Relaxed point defects in Ag3InGa2Se6 (I-4)

Each is one defect in a periodic cell, named by the atoms that it adds and removes. Nearby atoms may have rearranged, and its site needn't be the most stable one. Unless it was free, the lattice is the bulk crystal's, which may come from another functional.

Ti in place of one Ag atom (Ag23Ga16In8Se48Ti, charge +3), loosely relaxed in r2SCAN+rVV10:
96
Lattice="0 12.0545 0 12.0545 0 0 3.0136 3.0136 -16.8429" pbc="T T T"
Ag 9.045 3.015 -16.83
Ag 3.019 9.039 -16.835
Ga 6.064 6.08 -16.737
Ga 12.025 11.994 -16.738
Se 13.745 4.639 -15.631
Se 4.343 13.435 -15.628
Se 7.529 4.669 -15.483
Se 10.571 7.317 -15.511
Se 4.512 7.375 -15.468
Se 13.575 10.699 -15.468
Se 7.51 10.757 -15.505
Se 10.55 13.403 -15.488
Ag 5.947 2.963 -14.189
Ag 12.139 3.056 -14.204
Ga 9.047 6.014 -14.131
Ag 12.019 9.025 -14.102
Ag 6.056 9.055 -14.092
Ga 9.027 12.066 -14.128
Ga 3.141 6.031 -14.025
Ga 2.884 12.048 -14.025
Se 10.457 4.555 -12.847
Se 13.683 7.429 -12.817
Se 7.671 7.454 -12.791
Se 10.409 10.629 -12.789
Se 4.394 10.654 -12.809
Se 7.617 13.515 -12.831
Se 4.443 4.536 -12.722
Se 13.628 13.536 -12.721
In 9.035 3.017 -11.272
Ag 6.064 6.035 -11.274
Ag 12.033 6.007 -11.33
In 3.017 9.034 -11.255
Ag 12.016 12.033 -11.257
Ag 6.041 12.062 -11.307
In 9.042 9.04 -11.234
In 3.012 3.006 -11.148
Se 7.459 4.422 -9.775
Se 13.454 4.465 -9.768
Se 4.623 7.633 -9.793
Se 10.644 7.605 -9.801
Se 13.467 10.436 -9.791
Se 7.436 10.461 -9.79
Se 4.63 13.622 -9.754
Se 10.619 13.67 -9.78
Ga 6.046 3.001 -8.422
Ga 12.033 3.041 -8.431
Ag 3.037 6.041 -8.396
Ag 9.038 6.04 -8.397
Ga 6.037 9.046 -8.427
Ga 12.056 9.008 -8.44
Ag 3.005 12.02 -8.393
Ag 9.022 12.068 -8.41
Se 1.42 1.627 -7.101
Se 4.621 4.409 -7.07
Se 1.412 7.618 -7.054
Se 7.446 7.645 -7.058
Se 10.622 10.425 -7.107
Se 7.451 1.611 -7.034
Se 10.637 4.444 -7.049
Se 4.618 10.435 -7.047
In 12.054 12.047 -5.708
In 6.03 6.026 -5.624
In 12.061 6.024 -5.574
In 6.029 12.05 -5.606
Ag 2.997 3.03 -5.534
Ag 9.034 3.053 -5.519
Ag 3.034 9 -5.527
Ag 9.067 9.025 -5.522
Se 4.425 1.387 -4.056
Se 10.545 1.426 -4.122
Se 7.604 4.667 -4.052
Se 4.458 7.387 -4.052
Se 1.522 10.626 -4.125
Se 7.633 10.668 -4.052
Se 1.548 4.598 -4.011
Se 10.521 7.454 -4.011
Ga 3.035 11.931 -2.84
Ga 9.027 12.18 -2.846
Ag 6.015 3.043 -2.72
Ga 3.008 6.011 -2.724
Ga 9.058 6.043 -2.727
Ag 6.043 9.015 -2.716
Ag 12.102 2.929 -2.607
Ag 12.019 9.126 -2.611
Se 7.691 1.487 -1.387
Se 10.393 4.524 -1.364
Se 1.666 7.527 -1.365
Se 4.368 10.567 -1.38
Se 4.317 4.502 -1.337
Se 7.744 7.55 -1.342
Se 1.659 1.329 -1.24
Se 10.401 10.721 -1.243
Ga 8.989 3.037 -0.116
Ga 3.071 9.009 -0.114
Ag 6.03 6.031 0
Ti 12.054 12.049 -0.033

Ti in place of one Ag atom (Ag23Ga16In8Se48Ti, charge +1, atomic moments summing to 1.6 μB), relaxed in r2SCAN+rVV10:
96
Lattice="0 12.0545 0 12.0545 0 0 3.0136 3.0136 -16.8429" pbc="T T T"
Ag 9.045 3.017 -16.833
Ga 6.032 6.036 -16.804
Ag 3.02 9.042 -16.824
Ga 12.046 12.037 -16.804
Se 7.529 4.683 -15.489
Se 13.62 4.704 -15.532
Se 10.558 7.33 -15.504
Se 4.518 7.357 -15.481
Se 7.522 10.742 -15.507
Se 13.56 10.715 -15.48
Se 4.459 13.366 -15.537
Se 10.545 13.39 -15.493
Ag 5.982 2.984 -14.16
Ag 12.093 3.022 -14.161
Ga 3.053 6.035 -14.092
Ga 9.047 6.012 -14.146
Ag 6.049 9.039 -14.12
Ag 12.027 9.033 -14.117
Ga 2.974 12.033 -14.093
Ga 9.027 12.061 -14.145
Se 4.414 4.576 -12.762
Se 10.437 4.567 -12.815
Se 7.674 7.455 -12.795
Se 13.678 7.457 -12.792
Se 4.403 10.616 -12.79
Se 10.409 10.627 -12.793
Se 7.638 13.502 -12.808
Se 13.672 13.496 -12.764
In 9.037 3.012 -11.27
Ag 6.045 6.038 -11.301
Ag 12.043 6.009 -11.325
In 3.016 9.034 -11.254
In 9.045 9.038 -11.255
Ag 12.038 12.04 -11.296
Ag 6.029 12.059 -11.312
In 3.015 3.009 -11.221
Se 7.447 4.423 -9.786
Se 13.464 4.438 -9.779
Se 4.618 7.627 -9.784
Se 10.643 7.613 -9.796
Se 13.465 10.442 -9.787
Se 7.439 10.453 -9.794
Se 4.62 13.642 -9.769
Se 10.633 13.661 -9.787
Ga 6.04 3.006 -8.426
Ga 12.041 3.027 -8.432
Ag 3.019 6.031 -8.396
Ag 9.032 6.036 -8.402
Ga 6.036 9.041 -8.431
Ga 12.055 9.018 -8.436
Ag 3.003 12.04 -8.395
Ag 9.03 12.06 -8.412
Se 1.408 1.62 -7.078
Se 4.623 4.413 -7.067
Se 10.641 4.436 -7.06
Se 1.412 7.629 -7.053
Se 7.443 7.645 -7.055
Se 4.623 10.443 -7.062
Se 10.637 10.436 -7.087
Se 7.449 1.611 -7.049
In 6.03 6.026 -5.605
In 12.058 6.025 -5.58
In 12.053 12.048 -5.636
In 6.03 12.053 -5.599
Ag 3.009 3.021 -5.521
Ag 9.04 3.041 -5.513
Ag 3.043 9.016 -5.519
Ag 9.061 9.038 -5.508
Se 4.456 1.393 -4.064
Se 10.506 1.402 -4.086
Se 7.604 4.662 -4.055
Se 1.564 10.65 -4.094
Se 7.606 10.668 -4.061
Se 1.56 4.623 -4.041
Se 4.463 7.394 -4.049
Se 10.508 7.432 -4.037
Ga 3.033 12.012 -2.773
Ga 9.03 12.102 -2.77
Ag 6.024 3.041 -2.694
Ga 3.012 6.015 -2.715
Ga 9.054 6.039 -2.716
Ag 6.038 9.026 -2.688
Ag 12.074 2.983 -2.646
Ag 12.047 9.084 -2.649
Se 7.708 1.5 -1.371
Se 10.378 4.532 -1.355
Se 1.683 7.523 -1.361
Se 4.351 10.559 -1.368
Se 1.699 1.437 -1.326
Se 4.321 4.514 -1.339
Se 7.734 7.534 -1.344
Se 10.354 10.611 -1.323
Ga 3.031 9.033 -0.052
Ga 9.028 3.021 -0.049
Ag 6.031 6.024 -0.001
Ti 12.054 12.05 -0.01

Ti in place of one Ag atom (Ag23Ga16In8Se48Ti, charge +2, atomic moments summing to 0.9 μB), relaxed in r2SCAN+rVV10:
96
Lattice="0 12.0545 0 12.0545 0 0 3.0136 3.0136 -16.8429" pbc="T T T"
Ag 9.048 9.048 -16.8
Ag 15.04 9.036 -16.837
Ag 3.026 15.047 -16.836
Ag 9.052 15.06 -16.824
Se 7.547 4.694 -15.491
Se 13.557 4.689 -15.527
Se 10.537 7.344 -15.478
Se 4.521 7.356 -15.526
Se 7.53 10.738 -15.492
Se 13.558 10.732 -15.49
Se 4.523 13.378 -15.478
Se 10.554 13.381 -15.487
Ga 3.01 6.023 -14.21
Ga 9.041 12.056 -14.152
Ag 6.061 2.993 -14.135
Ag 12.048 3.033 -14.132
Ga 9.035 6.019 -14.128
Ag 6.045 9.017 -14.148
Ag 12.032 9.056 -14.139
Ga 3.01 12.05 -14.149
Se 4.424 4.622 -12.833
Se 10.445 4.605 -12.751
Se 7.63 7.441 -12.753
Se 13.654 7.424 -12.831
Se 4.406 10.597 -12.793
Se 10.413 10.619 -12.777
Se 7.664 13.478 -12.765
Se 13.67 13.493 -12.78
In 3.098 2.989 -11.361
In 2.924 9.058 -11.36
In 9.044 3.016 -11.268
Ag 5.962 6.048 -11.27
Ag 12.112 5.992 -11.27
In 9.03 9.035 -11.274
Ag 6.029 12.031 -11.32
Ag 12.029 12.059 -11.314
Se 7.433 4.448 -9.799
Se 10.648 7.607 -9.808
Se 7.414 10.422 -9.772
Se 13.48 10.467 -9.797
Se 4.6 13.64 -9.798
Se 10.666 13.689 -9.77
Se 13.577 4.433 -9.702
Se 4.501 7.617 -9.699
Ga 6.033 3 -8.502
Ga 12.037 9.058 -8.504
Ti 3.011 6.024 -8.441
Ag 9.042 6.034 -8.425
Ag 3.014 12.053 -8.396
Ag 9.026 12.069 -8.429
Ga 12.028 2.997 -8.338
Ga 6.05 9.06 -8.34
Se 4.582 4.536 -7.151
Se 1.434 7.514 -7.16
Se 7.403 1.643 -7.074
Se 10.667 10.428 -7.087
Se 1.428 1.605 -7.047
Se 10.622 4.439 -7.046
Se 7.453 7.618 -7.046
Se 4.596 10.45 -7.045
Ag 3.001 8.976 -5.562
In 12.056 12.036 -5.579
In 6.025 12.07 -5.576
Ag 9.035 2.989 -5.496
Ag 3.019 3.061 -5.548
In 12.035 5.948 -5.49
In 6.036 6.106 -5.497
Ag 9.057 9.063 -5.51
Se 4.441 1.418 -4.095
Se 10.498 1.382 -4.066
Se 7.59 4.635 -4.07
Se 10.498 7.436 -4.061
Se 1.601 10.645 -4.102
Se 7.605 10.682 -4.076
Se 1.599 4.616 -4.012
Se 4.432 7.448 -4.011
Ag 6.022 3.002 -2.679
Ga 3.019 6.029 -2.653
Ga 9.038 6.039 -2.711
Ag 6.056 9.078 -2.653
Ag 12.084 9.067 -2.674
Ga 3.023 12.056 -2.73
Ga 9.048 12.061 -2.709
Ag 12.05 2.991 -2.641
Se 7.709 1.493 -1.36
Se 10.346 4.527 -1.362
Se 4.338 10.571 -1.352
Se 10.365 10.554 -1.358
Se 1.7 1.477 -1.35
Se 4.359 4.528 -1.334
Se 1.679 7.528 -1.33
Se 7.714 7.523 -1.347
Ga 3.026 3.001 -0.01
Ga 9.02 3.013 -0.011
Ga 9.041 9.045 -0.008
Ga 3.014 9.05 -0.005
